Relaxed structures from a DFT study of W on Ru's site at the coherent twin boundary on (10-11) in Ru (P63/mmc)

They can include metastable forms and reference structures, such as a clean host or a free molecule. Learned potentials proposed many of the starting structures, and made any amorphous part.

A guest at one site (Ru251W), relaxed in r2SCAN:
252
Lattice="0 -9.7272 0 9.465 4.8636 0 0 0 37.0777" pbc="T T T"
Ru 0.001 -4.649 0.799
Ru 2.704 -4.649 0.799
Ru 5.409 -4.648 0.801
Ru 8.113 -4.647 0.8
Ru 1.352 0.217 0.8
Ru 4.056 0.216 0.8
Ru 6.76 0.216 0.801
Ru 0.001 -7.268 1.142
Ru 2.704 -7.268 1.142
Ru 1.352 -2.404 1.14
Ru 4.056 -2.403 1.141
Ru 6.762 -2.403 1.139
Ru 5.407 2.461 1.139
Ru 8.113 2.46 1.141
Ru 4.056 -5.773 2.845
Ru 6.759 -5.774 2.848
Ru 0 -0.91 2.844
Ru 2.704 -0.91 2.844
Ru 5.41 -0.91 2.848
Ru 8.113 -0.91 2.845
Ru 1.352 -5.772 2.851
Ru 1.352 -8.397 3.195
Ru 2.706 -3.529 3.192
Ru 5.407 -3.532 3.196
Ru 8.111 -3.531 3.193
Ru 4.058 1.333 3.193
Ru 6.763 1.332 3.196
Ru 9.463 1.334 3.192
Ru 2.706 -6.911 4.914
Ru 5.409 -6.907 4.916
Ru 1.352 -2.045 4.917
Ru 4.056 -2.045 4.911
Ru 6.76 -2.043 4.916
Ru 9.464 -2.047 4.914
Ru 8.114 2.819 4.911
Ru 1.352 -4.661 5.243
Ru 4.057 -4.655 5.233
Ru 6.764 -4.661 5.237
Ru 9.457 -4.672 5.232
Ru 2.712 0.192 5.232
Ru 5.405 0.203 5.237
Ru 8.112 0.208 5.233
Ru 1.352 -8.035 6.933
Ru 0 -3.168 6.94
Ru 2.704 -3.168 6.94
Ru 5.409 -3.17 6.935
Ru 8.113 -3.168 6.938
Ru 4.057 1.696 6.938
Ru 6.76 1.694 6.935
Ru 2.728 -5.74 7.315
Ru 5.412 -5.75 7.328
Ru 1.352 -0.884 7.335
Ru 4.056 -0.883 7.318
Ru 6.757 -0.886 7.328
Ru 9.442 -0.876 7.315
Ru 8.114 3.98 7.318
W 1.352 -6.955 9.217
Ru 4.07 -6.941 9.217
Ru 1.352 -4.299 9.217
Ru 4.053 -4.329 9.217
Ru 6.759 -4.32 9.217
Ru 9.455 -4.324 9.217
Ru 2.712 -2.082 9.217
Ru 5.395 -2.081 9.217
Ru 8.099 -2.077 9.217
Ru 2.714 0.54 9.217
Ru 5.411 0.543 9.217
Ru 8.116 0.535 9.217
Ru 6.774 2.782 9.217
Ru 9.457 2.781 9.217
Ru 2.728 -5.74 11.118
Ru 5.412 -5.75 11.105
Ru 1.352 -0.884 11.099
Ru 4.056 -0.883 11.115
Ru 6.757 -0.886 11.105
Ru 9.442 -0.876 11.118
Ru 8.114 3.98 11.115
Ru 1.352 -8.035 11.501
Ru 0 -3.168 11.494
Ru 2.704 -3.168 11.494
Ru 5.409 -3.17 11.498
Ru 8.113 -3.168 11.496
Ru 4.057 1.696 11.496
Ru 6.76 1.694 11.498
Ru 1.352 -4.661 13.19
Ru 4.057 -4.655 13.201
Ru 6.764 -4.661 13.197
Ru 9.457 -4.672 13.202
Ru 2.712 0.192 13.202
Ru 5.405 0.203 13.197
Ru 8.112 0.208 13.201
Ru 2.706 -6.911 13.52
Ru 5.409 -6.907 13.518
Ru 1.352 -2.045 13.517
Ru 4.056 -2.045 13.523
Ru 6.76 -2.043 13.518
Ru 9.464 -2.047 13.52
Ru 8.114 2.819 13.523
Ru 1.352 -8.397 15.239
Ru 2.706 -3.529 15.241
Ru 5.407 -3.532 15.238
Ru 8.111 -3.531 15.24
Ru 4.058 1.333 15.24
Ru 6.763 1.332 15.238
Ru 9.463 1.334 15.241
Ru 1.352 -5.772 15.582
Ru 4.056 -5.773 15.588
Ru 6.759 -5.774 15.585
Ru 0 -0.91 15.589
Ru 2.704 -0.91 15.589
Ru 5.41 -0.91 15.585
Ru 8.113 -0.91 15.588
Ru 0.001 -7.268 17.292
Ru 2.704 -7.268 17.292
Ru 1.352 -2.404 17.294
Ru 4.056 -2.403 17.292
Ru 6.762 -2.403 17.294
Ru 5.407 2.461 17.294
Ru 8.113 2.46 17.292
Ru 0.001 -4.649 17.634
Ru 2.704 -4.649 17.634
Ru 5.409 -4.648 17.633
Ru 8.113 -4.647 17.633
Ru 1.352 0.217 17.633
Ru 4.056 0.216 17.633
Ru 6.76 0.216 17.633
Ru 1.352 -6.138 19.347
Ru 4.057 -6.138 19.346
Ru 6.761 -6.138 19.347
Ru 0 -1.274 19.346
Ru 2.704 -1.274 19.346
Ru 5.408 -1.274 19.347
Ru 8.112 -1.275 19.346
Ru 0 -8.382 19.688
Ru 1.352 -3.519 19.688
Ru 4.056 -3.519 19.687
Ru 6.761 -3.518 19.688
Ru 2.705 1.345 19.688
Ru 5.409 1.345 19.688
Ru 8.113 1.344 19.687
Ru 0 -5.013 21.394
Ru 2.704 -5.013 21.394
Ru 5.408 -5.013 21.394
Ru 8.113 -5.014 21.394
Ru 4.056 -0.15 21.394
Ru 1.352 -0.149 21.394
Ru 6.761 -0.149 21.394
Ru 1.352 -7.255 21.74
Ru 4.056 -7.255 21.74
Ru 0 -2.392 21.74
Ru 2.704 -2.392 21.74
Ru 5.408 -2.392 21.741
Ru 8.113 -2.392 21.74
Ru 6.761 2.472 21.741
Ru 0 -8.741 23.46
Ru 1.352 -3.877 23.461
Ru 4.056 -3.877 23.46
Ru 6.761 -3.877 23.461
Ru 2.704 0.986 23.46
Ru 5.409 0.986 23.461
Ru 8.113 0.986 23.46
Ru 0 -6.124 23.781
Ru 2.704 -6.124 23.781
Ru 5.408 -6.124 23.781
Ru 1.352 -1.26 23.781
Ru 4.057 -1.26 23.781
Ru 6.761 -1.26 23.781
Ru 8.113 3.604 23.781
Ru 1.352 -7.613 25.48
Ru 4.056 -7.613 25.48
Ru 0 -2.75 25.479
Ru 2.704 -2.75 25.479
Ru 5.409 -2.75 25.479
Ru 8.113 -2.75 25.48
Ru 6.761 2.114 25.479
Ru 1.352 -5.035 25.87
Ru 4.057 -5.035 25.87
Ru 6.761 -5.035 25.87
Ru 0 -0.172 25.87
Ru 2.704 -0.172 25.87
Ru 5.408 -0.172 25.87
Ru 8.113 -0.172 25.87
Ru 1.352 -8.705 27.756
Ru 0 -6.465 27.756
Ru 2.704 -6.465 27.756
Ru 5.409 -6.465 27.756
Ru 0 -3.841 27.756
Ru 2.705 -3.841 27.756
Ru 5.408 -3.841 27.756
Ru 8.113 -3.841 27.756
Ru 1.352 -1.601 27.756
Ru 4.056 -1.601 27.756
Ru 6.761 -1.601 27.756
Ru 4.057 1.023 27.756
Ru 6.761 1.022 27.756
Ru 8.113 3.263 27.756
Ru 1.352 -5.035 29.641
Ru 4.057 -5.035 29.642
Ru 6.761 -5.035 29.641
Ru 0 -0.172 29.641
Ru 2.704 -0.172 29.641
Ru 5.408 -0.172 29.641
Ru 8.113 -0.172 29.642
Ru 1.352 -7.613 30.031
Ru 4.056 -7.613 30.032
Ru 0 -2.75 30.032
Ru 2.704 -2.75 30.032
Ru 5.409 -2.75 30.032
Ru 8.113 -2.75 30.032
Ru 6.761 2.114 30.032
Ru 0 -6.124 31.73
Ru 2.704 -6.124 31.73
Ru 5.408 -6.124 31.73
Ru 1.352 -1.26 31.73
Ru 4.057 -1.26 31.73
Ru 6.761 -1.26 31.73
Ru 8.113 3.604 31.73
Ru 0 -8.741 32.051
Ru 1.352 -3.877 32.051
Ru 4.056 -3.877 32.051
Ru 6.761 -3.877 32.051
Ru 2.704 0.986 32.051
Ru 5.409 0.986 32.051
Ru 8.113 0.986 32.051
Ru 1.352 -7.255 33.771
Ru 4.056 -7.255 33.771
Ru 0 -2.392 33.771
Ru 2.704 -2.392 33.771
Ru 5.408 -2.392 33.771
Ru 8.113 -2.392 33.771
Ru 6.761 2.472 33.771
Ru 0 -5.013 34.117
Ru 2.704 -5.013 34.117
Ru 5.408 -5.013 34.117
Ru 8.113 -5.014 34.117
Ru 4.056 -0.15 34.117
Ru 1.352 -0.149 34.117
Ru 6.761 -0.149 34.117
Ru 0 -8.382 35.823
Ru 1.352 -3.519 35.823
Ru 4.056 -3.519 35.824
Ru 6.761 -3.518 35.823
Ru 2.705 1.345 35.823
Ru 5.409 1.345 35.823
Ru 8.113 1.344 35.824
Ru 1.352 -6.138 36.164
Ru 4.057 -6.138 36.165
Ru 6.761 -6.138 36.164
Ru 0 -1.274 36.165
Ru 2.704 -1.274 36.165
Ru 5.408 -1.274 36.164
Ru 8.112 -1.275 36.165

A guest at one site (Ru251W), relaxed in r2SCAN:
252
Lattice="0 -9.7272 0 9.465 4.8636 0 0 0 37.0777" pbc="T T T"
Ru 0 -4.648 0.801
Ru 2.704 -4.648 0.8
Ru 5.409 -4.648 0.801
Ru 8.114 -4.648 0.8
Ru 1.352 0.216 0.801
Ru 4.056 0.216 0.801
Ru 6.76 0.216 0.8
Ru 0 -7.267 1.142
Ru 2.704 -7.266 1.142
Ru 1.352 -2.403 1.142
Ru 4.056 -2.403 1.142
Ru 6.762 -2.404 1.142
Ru 5.408 2.46 1.142
Ru 8.112 2.46 1.142
Ru 1.353 -5.771 2.847
Ru 4.056 -5.771 2.847
Ru -0.001 -0.909 2.847
Ru 2.704 -0.908 2.849
Ru 5.409 -0.909 2.847
Ru 6.76 -5.774 2.852
Ru 8.114 -0.91 2.852
Ru 1.352 -8.393 3.196
Ru 0 -3.531 3.194
Ru 2.704 -3.531 3.195
Ru 5.409 -3.531 3.194
Ru 8.11 -3.531 3.194
Ru 4.057 1.334 3.196
Ru 6.763 1.333 3.194
Ru 2.704 -6.905 4.919
Ru 5.414 -6.905 4.912
Ru 1.354 -2.048 4.909
Ru 4.055 -2.048 4.909
Ru 6.759 -2.045 4.915
Ru 9.46 -2.042 4.912
Ru 8.115 2.818 4.915
Ru 0.002 -9.523 5.237
Ru 1.351 -4.661 5.237
Ru 4.058 -4.661 5.237
Ru 6.765 -4.66 5.238
Ru 2.704 0.204 5.238
Ru 5.407 0.204 5.237
Ru 8.109 0.204 5.238
Ru 1.356 -8.03 6.933
Ru 0 -3.176 6.942
Ru 2.704 -3.158 6.932
Ru 5.409 -3.176 6.942
Ru 8.116 -3.17 6.94
Ru 4.053 1.697 6.933
Ru 6.758 1.694 6.94
Ru 0.001 -5.748 7.323
Ru 2.704 -5.749 7.333
Ru 5.408 -5.748 7.323
Ru 1.343 -0.887 7.318
Ru 4.065 -0.887 7.318
Ru 6.762 -0.886 7.327
Ru 8.111 3.978 7.327
Ru 1.35 -6.935 9.217
Ru 4.059 -6.935 9.217
Ru 1.332 -4.314 9.217
Ru 4.077 -4.314 9.217
Ru 6.745 -4.315 9.217
Ru 9.457 -4.322 9.217
Ru 0.003 -2.07 9.217
Ru 2.704 -2.101 9.217
Ru 5.405 -2.07 9.217
Ru 8.113 -2.077 9.217
W 2.704 0.54 9.217
Ru 5.417 0.541 9.217
Ru 8.129 0.549 9.217
Ru 6.76 2.787 9.217
Ru 0.001 -5.748 11.111
Ru 2.704 -5.749 11.101
Ru 5.408 -5.748 11.111
Ru 1.343 -0.887 11.115
Ru 4.065 -0.887 11.115
Ru 6.762 -0.886 11.106
Ru 8.111 3.978 11.106
Ru 1.356 -8.03 11.501
Ru 0 -3.176 11.491
Ru 2.704 -3.158 11.502
Ru 5.409 -3.176 11.491
Ru 8.116 -3.17 11.494
Ru 4.053 1.697 11.501
Ru 6.758 1.694 11.494
Ru 0.002 -9.523 13.197
Ru 1.351 -4.661 13.196
Ru 4.058 -4.661 13.196
Ru 6.765 -4.66 13.195
Ru 2.704 0.204 13.195
Ru 5.407 0.204 13.197
Ru 8.109 0.204 13.195
Ru 2.704 -6.905 13.514
Ru 5.414 -6.905 13.522
Ru 1.354 -2.048 13.524
Ru 4.055 -2.048 13.524
Ru 6.759 -2.045 13.519
Ru 9.46 -2.042 13.522
Ru 8.115 2.818 13.519
Ru 1.352 -8.393 15.238
Ru 0 -3.531 15.24
Ru 2.704 -3.531 15.239
Ru 5.409 -3.531 15.24
Ru 8.11 -3.531 15.239
Ru 4.057 1.334 15.238
Ru 6.763 1.333 15.239
Ru 1.353 -5.771 15.586
Ru 4.056 -5.771 15.586
Ru 6.76 -5.774 15.582
Ru -0.001 -0.909 15.586
Ru 2.704 -0.908 15.584
Ru 5.409 -0.909 15.586
Ru 8.114 -0.91 15.582
Ru 0 -7.267 17.292
Ru 2.704 -7.266 17.292
Ru 1.352 -2.403 17.292
Ru 4.056 -2.403 17.292
Ru 6.762 -2.404 17.291
Ru 5.408 2.46 17.292
Ru 8.112 2.46 17.291
Ru 0 -4.648 17.633
Ru 2.704 -4.648 17.634
Ru 5.409 -4.648 17.633
Ru 8.114 -4.648 17.634
Ru 1.352 0.216 17.632
Ru 4.056 0.216 17.632
Ru 6.76 0.216 17.634
Ru 1.352 -6.138 19.346
Ru 4.057 -6.138 19.346
Ru 6.761 -6.138 19.346
Ru 0.001 -1.274 19.346
Ru 2.704 -1.274 19.345
Ru 5.408 -1.274 19.346
Ru 8.113 -1.274 19.346
Ru -0.001 -8.383 19.686
Ru 1.352 -3.519 19.687
Ru 4.056 -3.519 19.687
Ru 6.76 -3.519 19.687
Ru 2.704 1.344 19.687
Ru 5.409 1.345 19.686
Ru 8.113 1.345 19.687
Ru 0 -5.014 21.394
Ru 2.704 -5.014 21.393
Ru 5.408 -5.014 21.394
Ru 8.113 -5.014 21.393
Ru 6.761 -0.15 21.393
Ru 1.352 -0.15 21.393
Ru 4.057 -0.15 21.393
Ru 1.352 -7.256 21.74
Ru 4.056 -7.256 21.74
Ru 0 -2.392 21.74
Ru 2.704 -2.392 21.74
Ru 5.409 -2.392 21.74
Ru 8.113 -2.392 21.74
Ru 6.76 2.471 21.74
Ru 0 -8.742 23.46
Ru 1.352 -3.878 23.46
Ru 4.057 -3.878 23.46
Ru 6.761 -3.878 23.46
Ru 2.704 0.986 23.46
Ru 5.408 0.985 23.46
Ru 8.113 0.986 23.46
Ru 0 -6.124 23.781
Ru 2.704 -6.124 23.781
Ru 5.409 -6.124 23.781
Ru 1.352 -1.261 23.781
Ru 4.056 -1.261 23.781
Ru 6.761 -1.261 23.781
Ru 8.113 3.603 23.781
Ru 1.352 -7.614 25.479
Ru 4.057 -7.614 25.479
Ru 0 -2.751 25.479
Ru 2.704 -2.75 25.479
Ru 5.408 -2.751 25.479
Ru 8.113 -2.751 25.479
Ru 6.761 2.113 25.479
Ru 1.352 -5.036 25.869
Ru 4.056 -5.036 25.869
Ru 6.761 -5.036 25.87
Ru 0 -0.173 25.869
Ru 2.704 -0.173 25.87
Ru 5.409 -0.173 25.869
Ru 8.113 -0.173 25.87
Ru 1.352 -8.706 27.756
Ru 0 -6.466 27.756
Ru 2.704 -6.466 27.756
Ru 5.408 -6.466 27.756
Ru 0 -3.842 27.756
Ru 2.704 -3.842 27.756
Ru 5.408 -3.842 27.756
Ru 8.113 -3.842 27.756
Ru 1.352 -1.602 27.756
Ru 4.056 -1.602 27.756
Ru 6.761 -1.602 27.756
Ru 4.056 1.021 27.756
Ru 6.761 1.021 27.756
Ru 8.113 3.261 27.756
Ru 1.352 -5.036 29.642
Ru 4.056 -5.036 29.642
Ru 6.761 -5.036 29.642
Ru 0 -0.173 29.642
Ru 2.704 -0.173 29.641
Ru 5.409 -0.173 29.642
Ru 8.113 -0.173 29.642
Ru 1.352 -7.614 30.032
Ru 4.057 -7.614 30.032
Ru 0 -2.751 30.032
Ru 2.704 -2.75 30.032
Ru 5.408 -2.751 30.032
Ru 8.113 -2.751 30.032
Ru 6.761 2.113 30.032
Ru 0 -6.124 31.731
Ru 2.704 -6.124 31.73
Ru 5.409 -6.124 31.731
Ru 1.352 -1.261 31.731
Ru 4.056 -1.261 31.731
Ru 6.761 -1.261 31.73
Ru 8.113 3.603 31.73
Ru 0 -8.742 32.051
Ru 1.352 -3.878 32.051
Ru 4.057 -3.878 32.051
Ru 6.761 -3.878 32.051
Ru 2.704 0.986 32.051
Ru 5.408 0.985 32.051
Ru 8.113 0.986 32.051
Ru 1.352 -7.256 33.771
Ru 4.056 -7.256 33.771
Ru 0 -2.392 33.772
Ru 2.704 -2.392 33.771
Ru 5.409 -2.392 33.772
Ru 8.113 -2.392 33.771
Ru 6.76 2.471 33.771
Ru 0 -5.014 34.118
Ru 2.704 -5.014 34.118
Ru 5.408 -5.014 34.118
Ru 8.113 -5.014 34.118
Ru 6.761 -0.15 34.118
Ru 1.352 -0.15 34.118
Ru 4.057 -0.15 34.118
Ru -0.001 -8.383 35.825
Ru 1.352 -3.519 35.824
Ru 4.056 -3.519 35.824
Ru 6.76 -3.519 35.824
Ru 2.704 1.344 35.824
Ru 5.409 1.345 35.825
Ru 8.113 1.345 35.824
Ru 1.352 -6.138 36.165
Ru 4.057 -6.138 36.165
Ru 6.761 -6.138 36.165
Ru 0.001 -1.274 36.165
Ru 2.704 -1.274 36.166
Ru 5.408 -1.274 36.165
Ru 8.113 -1.274 36.165

A guest at one site (Ru251W), relaxed in r2SCAN:
252
Lattice="0 -9.7272 0 9.465 4.8636 0 0 0 37.0777" pbc="T T T"
Ru 0 -4.648 0.798
Ru 2.704 -4.648 0.803
Ru 5.409 -4.648 0.798
Ru 8.112 -4.649 0.8
Ru 1.352 0.216 0.798
Ru 4.056 0.216 0.798
Ru 6.761 0.215 0.8
Ru 2.704 -7.268 1.141
Ru 1.352 -2.403 1.141
Ru 4.057 -2.403 1.141
Ru 6.759 -2.404 1.143
Ru 9.464 -2.403 1.14
Ru 5.41 2.461 1.14
Ru 8.115 2.46 1.143
Ru 1.351 -5.773 2.848
Ru 4.057 -5.773 2.848
Ru 6.76 -5.77 2.849
Ru 0.001 -0.906 2.847
Ru 5.408 -0.906 2.847
Ru 8.113 -0.906 2.849
Ru 2.704 -0.908 2.852
Ru 1.347 -8.4 3.193
Ru 2.704 -3.526 3.197
Ru 5.411 -3.525 3.188
Ru 8.116 -3.529 3.195
Ru 4.061 1.328 3.193
Ru 6.758 1.334 3.195
Ru 9.462 1.339 3.188
Ru 0.001 -6.909 4.919
Ru 2.704 -6.91 4.912
Ru 5.407 -6.909 4.919
Ru 1.352 -2.041 4.916
Ru 4.057 -2.041 4.916
Ru 6.761 -2.046 4.916
Ru 8.112 2.818 4.916
Ru 1.339 -4.659 5.236
Ru 4.07 -4.659 5.236
Ru 6.757 -4.661 5.238
Ru 9.463 -4.663 5.227
Ru 2.704 0.213 5.247
Ru 5.41 0.201 5.227
Ru 8.116 0.202 5.238
Ru 1.339 -8.04 6.943
Ru 2.704 -3.155 6.939
Ru 5.41 -3.17 6.94
Ru 8.111 -3.171 6.937
Ru 4.069 1.687 6.943
Ru 6.762 1.693 6.937
Ru 9.464 1.694 6.94
W 2.704 -5.729 7.32
Ru 5.421 -5.744 7.32
Ru 1.343 -0.885 7.335
Ru 4.065 -0.885 7.335
Ru 6.751 -0.885 7.33
Ru 9.452 -0.88 7.32
Ru 8.122 3.979 7.33
Ru 0.001 -9.187 9.217
Ru 1.35 -6.949 9.229
Ru 4.059 -6.949 9.229
Ru 1.356 -4.313 9.231
Ru 4.052 -4.313 9.231
Ru 6.762 -4.32 9.217
Ru 2.704 -2.073 9.22
Ru 5.411 -2.079 9.218
Ru 8.113 -2.081 9.218
Ru 5.408 0.54 9.217
Ru 8.112 0.544 9.217
Ru 2.704 0.55 9.219
Ru 6.761 2.783 9.218
Ru 9.463 2.785 9.218
Ru 2.704 -5.747 11.103
Ru 5.411 -5.747 11.108
Ru 1.354 -0.887 11.108
Ru 4.055 -0.887 11.108
Ru 6.764 -0.887 11.108
Ru 9.462 -0.884 11.108
Ru 8.11 3.977 11.108
Ru 1.354 -8.038 11.506
Ru 2.704 -3.169 11.492
Ru 5.412 -3.168 11.501
Ru 8.114 -3.172 11.498
Ru 4.055 1.69 11.506
Ru 6.759 1.692 11.498
Ru 9.461 1.696 11.501
Ru 1.353 -4.66 13.197
Ru 4.056 -4.66 13.197
Ru 6.762 -4.663 13.197
Ru 9.463 -4.661 13.198
Ru 2.704 0.205 13.196
Ru 5.411 0.203 13.198
Ru 8.111 0.201 13.197
Ru 0 -6.907 13.519
Ru 2.704 -6.906 13.518
Ru 5.409 -6.907 13.519
Ru 1.352 -2.042 13.519
Ru 4.056 -2.042 13.519
Ru 6.76 -2.046 13.516
Ru 8.114 2.817 13.516
Ru 1.352 -8.393 15.238
Ru 0.001 -3.53 15.238
Ru 2.704 -3.53 15.238
Ru 5.408 -3.53 15.238
Ru 8.112 -3.53 15.238
Ru 4.057 1.334 15.238
Ru 6.761 1.334 15.238
Ru 1.352 -5.772 15.585
Ru 4.056 -5.772 15.585
Ru 6.76 -5.772 15.586
Ru 0 -0.908 15.585
Ru 2.704 -0.908 15.584
Ru 5.409 -0.908 15.585
Ru 8.113 -0.908 15.586
Ru 0 -7.267 17.291
Ru 2.704 -7.267 17.291
Ru 1.352 -2.404 17.291
Ru 4.057 -2.404 17.291
Ru 6.761 -2.403 17.291
Ru 5.408 2.46 17.291
Ru 8.113 2.46 17.291
Ru 0 -4.648 17.632
Ru 2.704 -4.647 17.633
Ru 5.409 -4.648 17.632
Ru 8.113 -4.648 17.633
Ru 1.352 0.216 17.632
Ru 4.056 0.216 17.632
Ru 6.76 0.216 17.633
Ru 1.352 -6.138 19.345
Ru 4.057 -6.138 19.345
Ru 6.761 -6.138 19.345
Ru 0 -1.274 19.346
Ru 2.704 -1.274 19.345
Ru 5.408 -1.274 19.346
Ru 8.113 -1.274 19.345
Ru 0 -8.383 19.686
Ru 1.352 -3.519 19.686
Ru 4.056 -3.519 19.686
Ru 6.76 -3.519 19.686
Ru 2.704 1.345 19.686
Ru 5.408 1.345 19.686
Ru 8.113 1.345 19.686
Ru 0 -5.014 21.393
Ru 2.704 -5.014 21.393
Ru 5.408 -5.014 21.393
Ru 8.113 -5.014 21.393
Ru 1.352 -0.15 21.393
Ru 4.057 -0.15 21.393
Ru 6.761 -0.15 21.393
Ru 1.352 -7.256 21.739
Ru 4.056 -7.256 21.739
Ru 0 -2.392 21.739
Ru 2.704 -2.392 21.739
Ru 5.409 -2.392 21.739
Ru 8.113 -2.392 21.739
Ru 6.761 2.471 21.739
Ru 0 -8.742 23.459
Ru 1.352 -3.878 23.459
Ru 4.057 -3.878 23.459
Ru 6.761 -3.878 23.46
Ru 2.704 0.986 23.459
Ru 5.408 0.986 23.459
Ru 8.113 0.986 23.46
Ru 0 -6.124 23.78
Ru 2.704 -6.124 23.78
Ru 5.409 -6.124 23.78
Ru 1.352 -1.261 23.78
Ru 4.056 -1.261 23.78
Ru 6.761 -1.261 23.78
Ru 8.113 3.603 23.78
Ru 1.352 -7.614 25.479
Ru 4.056 -7.614 25.479
Ru 0 -2.751 25.478
Ru 2.704 -2.751 25.479
Ru 5.408 -2.751 25.478
Ru 8.113 -2.751 25.479
Ru 6.761 2.113 25.479
Ru 1.352 -5.036 25.869
Ru 4.056 -5.036 25.869
Ru 6.761 -5.036 25.869
Ru 0 -0.173 25.869
Ru 2.704 -0.172 25.869
Ru 5.409 -0.173 25.869
Ru 8.113 -0.173 25.869
Ru 1.352 -8.706 27.755
Ru 0 -6.466 27.754
Ru 2.704 -6.466 27.755
Ru 5.409 -6.466 27.754
Ru 0 -3.842 27.755
Ru 2.704 -3.842 27.755
Ru 5.409 -3.842 27.755
Ru 8.113 -3.842 27.755
Ru 1.352 -1.602 27.755
Ru 4.056 -1.602 27.755
Ru 6.761 -1.602 27.755
Ru 4.057 1.021 27.755
Ru 6.761 1.021 27.755
Ru 8.113 3.261 27.755
Ru 1.352 -5.036 29.641
Ru 4.056 -5.036 29.641
Ru 6.761 -5.036 29.641
Ru 0 -0.173 29.641
Ru 2.704 -0.173 29.64
Ru 5.409 -0.173 29.641
Ru 8.113 -0.173 29.641
Ru 1.352 -7.615 30.031
Ru 4.056 -7.615 30.031
Ru 0 -2.751 30.031
Ru 2.704 -2.751 30.031
Ru 5.409 -2.751 30.031
Ru 8.113 -2.751 30.031
Ru 6.761 2.113 30.031
Ru 0 -6.125 31.73
Ru 2.704 -6.124 31.729
Ru 5.409 -6.125 31.73
Ru 1.352 -1.261 31.73
Ru 4.056 -1.261 31.73
Ru 6.761 -1.261 31.73
Ru 8.113 3.603 31.73
Ru 2.704 0.986 32.05
Ru 0 -8.742 32.051
Ru 1.352 -3.878 32.05
Ru 4.056 -3.878 32.05
Ru 6.761 -3.878 32.05
Ru 5.409 0.985 32.051
Ru 8.113 0.986 32.05
Ru 1.352 -7.256 33.771
Ru 4.056 -7.256 33.771
Ru 0 -2.392 33.771
Ru 2.704 -2.392 33.77
Ru 5.409 -2.392 33.771
Ru 8.113 -2.392 33.77
Ru 6.761 2.472 33.77
Ru 0 -5.014 34.118
Ru 2.704 -5.014 34.116
Ru 5.409 -5.014 34.118
Ru 8.113 -5.014 34.117
Ru 1.352 -0.15 34.118
Ru 4.057 -0.15 34.118
Ru 6.761 -0.15 34.117
Ru 0 -8.382 35.824
Ru 1.353 -3.52 35.823
Ru 4.056 -3.52 35.823
Ru 6.761 -3.519 35.824
Ru 2.704 1.345 35.823
Ru 5.409 1.345 35.824
Ru 8.112 1.345 35.824
Ru 1.352 -6.138 36.166
Ru 4.056 -6.138 36.166
Ru 6.76 -6.138 36.163
Ru 0 -1.275 36.165
Ru 2.704 -1.275 36.163
Ru 5.408 -1.275 36.165
Ru 8.114 -1.274 36.163
